Relaxed structures: Fm-3m Al(111) on R-3m KPrTe2(10-14)

20 cells of Al(111) on 3 of KPrTe2(10-14), with [2-1-1] along [20-2-1]; the film is strained by −0.2% and −1.3% in the plane and +0.8% along its normal. The learned potential PET-MAD placed the film on the substrate, for up to three pairs of terminations. DFT then relaxed up to 6 Å on each side of the interface, with the rest of the substrate held and the rest of the film rigid, and the same atoms of each slab alone.

The interface (Al120K21Pr21Te42), relaxed in r2SCAN+rVV10:
204
Lattice="0 9.7197 0 -13.8784 0 0 0 0 50.4" pbc="T T F"
Te -11.56 8.751 7.68
Te -6.934 8.751 7.68
Te -2.307 8.751 7.68
K -13.873 6.1 7.841
K -9.247 6.1 7.841
K -4.62 6.1 7.841
Te -11.564 3.392 7.998
Te -6.938 3.392 7.998
Te -2.312 3.392 7.998
Pr -13.875 1.121 8.078
Pr -9.249 1.121 8.078
Pr -4.623 1.121 8.078
Te -9.253 1.257 11.205
Te -4.627 1.257 11.205
Te -0.001 1.257 11.205
Pr -11.565 3.522 11.231
Pr -6.939 3.522 11.231
Pr -2.313 3.522 11.231
K -11.565 8.35 11.219
K -6.939 8.35 11.219
K -2.313 8.35 11.219
Te -9.257 5.741 11.363
Te -4.63 5.741 11.363
Te -0.004 5.741 11.363
Te -11.565 3.548 14.485
Te -6.939 3.548 14.485
Te -2.313 3.548 14.485
K -9.252 0.912 14.62
K -4.626 0.912 14.62
K 0 0.912 14.62
Pr -9.252 5.772 14.62
Pr -4.626 5.772 14.62
Pr 0 5.772 14.62
Te -11.565 7.997 14.755
Te -6.939 7.997 14.755
Te -2.313 7.997 14.755
Te -9.252 5.75 17.832
Te -4.626 5.75 17.832
Te 0 5.75 17.832
K -11.565 3.114 17.967
K -6.939 3.114 17.967
K -2.313 3.114 17.967
Pr -11.565 7.974 17.967
Pr -6.939 7.974 17.967
Pr -2.313 7.974 17.967
Te -9.252 0.479 18.102
Te -4.626 0.479 18.102
Te 0 0.479 18.102
Te -11.565 7.951 21.179
Te -6.939 7.951 21.179
Te -2.313 7.951 21.179
Pr -9.252 0.456 21.314
Pr -4.626 0.456 21.314
Pr 0 0.456 21.314
K -9.252 5.316 21.314
K -4.626 5.316 21.314
K 0 5.316 21.314
Te -11.565 2.681 21.449
Te -6.939 2.681 21.449
Te -2.313 2.681 21.449
Te -13.867 0.48 24.509
Te -9.258 0.478 24.504
Te -4.621 0.473 24.488
Pr -6.941 2.713 24.646
K -11.562 7.54 24.604
K -6.934 7.546 24.622
K -2.307 7.545 24.615
Pr -11.56 2.73 24.651
Pr -2.304 2.712 24.651
Te -4.621 4.916 24.835
Te -9.243 4.919 24.917
Te 0 4.915 24.931
K -4.62 0.042 27.834
Te -6.909 2.615 27.841
K -9.228 0.012 27.88
K -0.004 0.007 27.891
Te -11.55 2.642 27.887
Te -2.337 2.622 27.868
Te -11.546 7.107 27.994
Te -2.364 7.136 28.042
Pr -4.636 4.858 28.058
Te -6.871 7.149 28.065
Pr -9.18 4.866 28.213
Pr -0.037 4.865 28.239
Al -11.469 2.659 30.75
Al -11.471 7.502 30.711
Al -5.941 7.485 30.818
Al -3.119 7.485 30.771
Al -3.144 2.629 30.937
Al -5.908 2.629 31.013
Al -8.703 2.647 31.122
Al -0.356 2.65 31.133
Al -8.715 7.503 31.14
Al -12.836 0.215 31.221
Al -10.1 0.214 31.224
Al -7.302 0.208 31.2
Al -4.527 0.167 31.223
Al -1.759 0.205 31.204
Al -7.303 5.045 31.17
Al -1.762 5.052 31.194
Al -0.349 7.503 31.158
Al -12.828 5.079 31.272
Al -10.109 5.079 31.281
Al -4.527 5.084 31.26
Al -7.289 6.724 33.447
Al -4.528 6.759 33.442
Al -12.846 1.883 33.468
Al -10.088 1.885 33.466
Al -7.298 1.871 33.482
Al -4.525 1.885 33.452
Al -1.761 1.874 33.475
Al -11.469 4.273 33.519
Al -8.684 4.289 33.511
Al -5.92 4.278 33.499
Al -3.137 4.275 33.501
Al -0.37 4.291 33.514
Al -12.848 6.745 33.487
Al -10.085 6.747 33.487
Al -1.769 6.728 33.459
Al -11.468 9.142 33.499
Al -5.915 9.14 33.497
Al -3.142 9.14 33.497
Al -8.691 9.151 33.511
Al -0.366 9.153 33.513
Al -11.467 1.056 35.789
Al -8.692 1.056 35.789
Al -5.916 1.056 35.789
Al -3.14 1.056 35.789
Al -0.365 1.056 35.789
Al -12.855 3.486 35.789
Al -10.08 3.486 35.789
Al -7.304 3.486 35.789
Al -4.528 3.486 35.789
Al -1.753 3.486 35.789
Al -11.467 5.916 35.789
Al -8.692 5.916 35.789
Al -5.916 5.916 35.789
Al -3.14 5.916 35.789
Al -0.365 5.916 35.789
Al -12.855 8.346 35.789
Al -10.08 8.346 35.789
Al -7.304 8.346 35.789
Al -4.528 8.346 35.789
Al -1.753 8.346 35.789
Al -12.855 0.246 38.104
Al -10.08 0.246 38.104
Al -7.304 0.246 38.104
Al -4.528 0.246 38.104
Al -1.753 0.246 38.104
Al -11.467 2.676 38.104
Al -8.692 2.676 38.104
Al -5.916 2.676 38.104
Al -3.14 2.676 38.104
Al -0.365 2.676 38.104
Al -12.855 5.106 38.104
Al -10.08 5.106 38.104
Al -7.304 5.106 38.104
Al -4.528 5.106 38.104
Al -1.753 5.106 38.104
Al -11.467 7.536 38.104
Al -8.692 7.536 38.104
Al -5.916 7.536 38.104
Al -3.14 7.536 38.104
Al -0.365 7.536 38.104
Al -12.852 1.86 40.413
Al -10.076 1.86 40.413
Al -7.3 1.86 40.413
Al -4.525 1.86 40.413
Al -1.749 1.86 40.413
Al -11.464 4.29 40.413
Al -8.688 4.29 40.413
Al -5.913 4.29 40.413
Al -3.137 4.29 40.413
Al -0.361 4.29 40.413
Al -12.852 6.72 40.413
Al -10.076 6.72 40.413
Al -7.3 6.72 40.413
Al -4.525 6.72 40.413
Al -1.749 6.72 40.413
Al -11.464 9.15 40.413
Al -8.688 9.15 40.413
Al -5.913 9.15 40.413
Al -3.137 9.15 40.413
Al -0.361 9.15 40.413
Al -11.465 1.042 42.742
Al -8.689 1.042 42.742
Al -5.914 1.042 42.742
Al -3.138 1.042 42.742
Al -0.362 1.042 42.742
Al -12.853 3.472 42.742
Al -10.077 3.472 42.742
Al -7.302 3.472 42.742
Al -4.526 3.472 42.742
Al -1.75 3.472 42.742
Al -11.465 5.902 42.742
Al -8.689 5.902 42.742
Al -5.914 5.902 42.742
Al -3.138 5.902 42.742
Al -0.362 5.902 42.742
Al -12.853 8.332 42.742
Al -10.077 8.332 42.742
Al -7.302 8.332 42.742
Al -4.526 8.332 42.742
Al -1.75 8.332 42.742

The strained slab of Fm-3m Al(111) alone (Al120), relaxed in r2SCAN+rVV10:
120
Lattice="0 9.7197 0 -13.8784 0 0 0 0 25.6" pbc="T T F"
Al -12.851 0.268 7.004
Al -10.075 0.268 7.004
Al -7.3 0.268 7.004
Al -4.524 0.268 7.004
Al -1.748 0.268 7.004
Al -11.463 2.698 7.004
Al -8.688 2.698 7.004
Al -5.912 2.698 7.004
Al -3.136 2.698 7.004
Al -0.36 2.698 7.004
Al -12.851 5.128 7.004
Al -10.075 5.128 7.004
Al -7.3 5.128 7.004
Al -4.524 5.128 7.004
Al -1.748 5.128 7.004
Al -11.463 7.558 7.004
Al -8.688 7.558 7.004
Al -5.912 7.558 7.004
Al -3.136 7.558 7.004
Al -0.36 7.558 7.004
Al -12.852 1.888 9.346
Al -10.076 1.888 9.346
Al -7.3 1.888 9.346
Al -4.525 1.888 9.346
Al -1.749 1.888 9.346
Al -11.464 4.318 9.346
Al -8.688 4.318 9.346
Al -5.913 4.318 9.346
Al -3.137 4.318 9.346
Al -0.361 4.318 9.346
Al -12.852 6.748 9.346
Al -10.076 6.748 9.346
Al -7.3 6.748 9.346
Al -4.525 6.748 9.346
Al -1.749 6.748 9.346
Al -11.464 9.178 9.346
Al -8.688 9.178 9.346
Al -5.913 9.178 9.346
Al -3.137 9.178 9.346
Al -0.361 9.178 9.346
Al -11.465 1.075 11.642
Al -8.689 1.075 11.642
Al -5.914 1.075 11.642
Al -3.138 1.075 11.642
Al -0.362 1.075 11.642
Al -12.853 3.505 11.642
Al -10.077 3.505 11.642
Al -7.301 3.505 11.642
Al -4.526 3.505 11.642
Al -1.75 3.505 11.642
Al -11.465 5.935 11.642
Al -8.689 5.935 11.642
Al -5.914 5.935 11.642
Al -3.138 5.935 11.642
Al -0.362 5.935 11.642
Al -12.853 8.365 11.642
Al -10.077 8.365 11.642
Al -7.301 8.365 11.642
Al -4.526 8.365 11.642
Al -1.75 8.365 11.642
Al -12.853 0.266 13.957
Al -10.077 0.266 13.957
Al -7.301 0.266 13.957
Al -4.526 0.266 13.957
Al -1.75 0.266 13.957
Al -11.465 2.695 13.957
Al -8.689 2.695 13.957
Al -5.914 2.695 13.957
Al -3.138 2.695 13.957
Al -0.362 2.695 13.957
Al -12.853 5.125 13.957
Al -10.077 5.125 13.957
Al -7.301 5.125 13.957
Al -4.526 5.125 13.957
Al -1.75 5.125 13.957
Al -11.465 7.555 13.957
Al -8.689 7.555 13.957
Al -5.914 7.555 13.957
Al -3.138 7.555 13.957
Al -0.362 7.555 13.957
Al -12.849 1.879 16.266
Al -10.074 1.879 16.266
Al -7.298 1.879 16.266
Al -4.522 1.879 16.266
Al -1.746 1.879 16.266
Al -11.461 4.309 16.266
Al -8.686 4.309 16.266
Al -5.91 4.309 16.266
Al -3.134 4.309 16.266
Al -0.359 4.309 16.266
Al -12.849 6.739 16.266
Al -10.074 6.739 16.266
Al -7.298 6.739 16.266
Al -4.522 6.739 16.266
Al -1.746 6.739 16.266
Al -11.461 9.169 16.266
Al -8.686 9.169 16.266
Al -5.91 9.169 16.266
Al -3.134 9.169 16.266
Al -0.359 9.169 16.266
Al -11.463 1.061 18.596
Al -8.687 1.061 18.596
Al -5.911 1.061 18.596
Al -3.135 1.061 18.596
Al -0.36 1.061 18.596
Al -12.85 3.491 18.596
Al -10.075 3.491 18.596
Al -7.299 3.491 18.596
Al -4.523 3.491 18.596
Al -1.748 3.491 18.596
Al -11.463 5.921 18.596
Al -8.687 5.921 18.596
Al -5.911 5.921 18.596
Al -3.135 5.921 18.596
Al -0.36 5.921 18.596
Al -12.85 8.351 18.596
Al -10.075 8.351 18.596
Al -7.299 8.351 18.596
Al -4.523 8.351 18.596
Al -1.748 8.351 18.596
